Relaxed crystal structures

Y3ONSe2 (C2/m), relaxed in r2SCAN:
{"group": "C2/m", "cell": {"a": 15.498, "b": 3.902, "c": 9.72, "beta": 98.16}, "sites": [["Y", "4i", 0.0477, 0, 0.2573], ["Y", "4i", 0.1939, 0, 0.6751], ["Y", "4i", 0.393, 0, 0.0564], ["O", "4i", 0.4622, 0, 0.8627], ["N", "4i", 0.0948, 0, 0.8103], ["Se", "4i", 0.2144, 0, 0.1494], ["Se", "4i", 0.3695, 0, 0.53]]}

KYO2 (R-3m), relaxed in r2SCAN:
{"group": "R-3m", "cell": {"a": 3.456, "c": 18.582}, "sites": [["K", "3a", 0, 0, 0], ["Y", "3b", 0, 0, 0.5], ["O", "6c", 0, 0, 0.2287]]}

YAuO2 (P63/mmc), relaxed in r2SCAN:
{"group": "P6_3/mmc", "cell": {"a": 3.556, "c": 12.05}, "sites": [["Y", "2a", 0, 0, 0], ["Au", "2c", "1/3", "2/3", 0.25], ["O", "4f", "1/3", "2/3", 0.0824]]}

KY2CuO4 (P-3m1), relaxed in r2SCAN:
{"group": "P-3m1", "cell": {"a": 3.49, "c": 11.873}, "sites": [["Cu", "1a", 0, 0, 0], ["K", "1b", 0, 0, 0.5], ["Y", "2d", "1/3", "2/3", 0.2398], ["O", "2c", 0, 0, 0.1525], ["O", "2d", "1/3", "2/3", 0.6634]]}

Y2O2S (P63/mmc), relaxed in r2SCAN:
{"group": "P6_3/mmc", "cell": {"a": 3.781, "c": 13.342}, "sites": [["Y", "4f", "1/3", "2/3", 0.3924], ["O", "4f", "1/3", "2/3", 0.5645], ["S", "2b", 0, 0, 0.25]]}

RbYO2 (R-3m), relaxed in r2SCAN:
{"group": "R-3m", "cell": {"a": 3.482, "c": 19.523}, "sites": [["Rb", "3a", 0, 0, 0], ["Y", "3b", 0, 0, 0.5], ["O", "6c", 0, 0, 0.2253]]}

Y2O2S (P63/mmc), relaxed in r2SCAN:
{"group": "P6_3/mmc", "cell": {"a": 3.786, "c": 26.547}, "sites": [["S", "2a", 0, 0, 0], ["S", "2b", 0, 0, 0.25], ["Y", "4f", "1/3", "2/3", 0.0704], ["Y", "4f", "1/3", "2/3", 0.8215], ["O", "4f", "1/3", "2/3", 0.1568], ["O", "4f", "1/3", "2/3", 0.9078]]}

Y2O2S (Immm), relaxed in r2SCAN:
{"group": "Immm", "cell": {"a": 3.759, "b": 4.185, "c": 12.305}, "sites": [["Y", "4i", 0, 0, 0.165], ["O", "4j", 0.5, 0, 0.2702], ["S", "2b", 0, 0.5, 0.5]]}
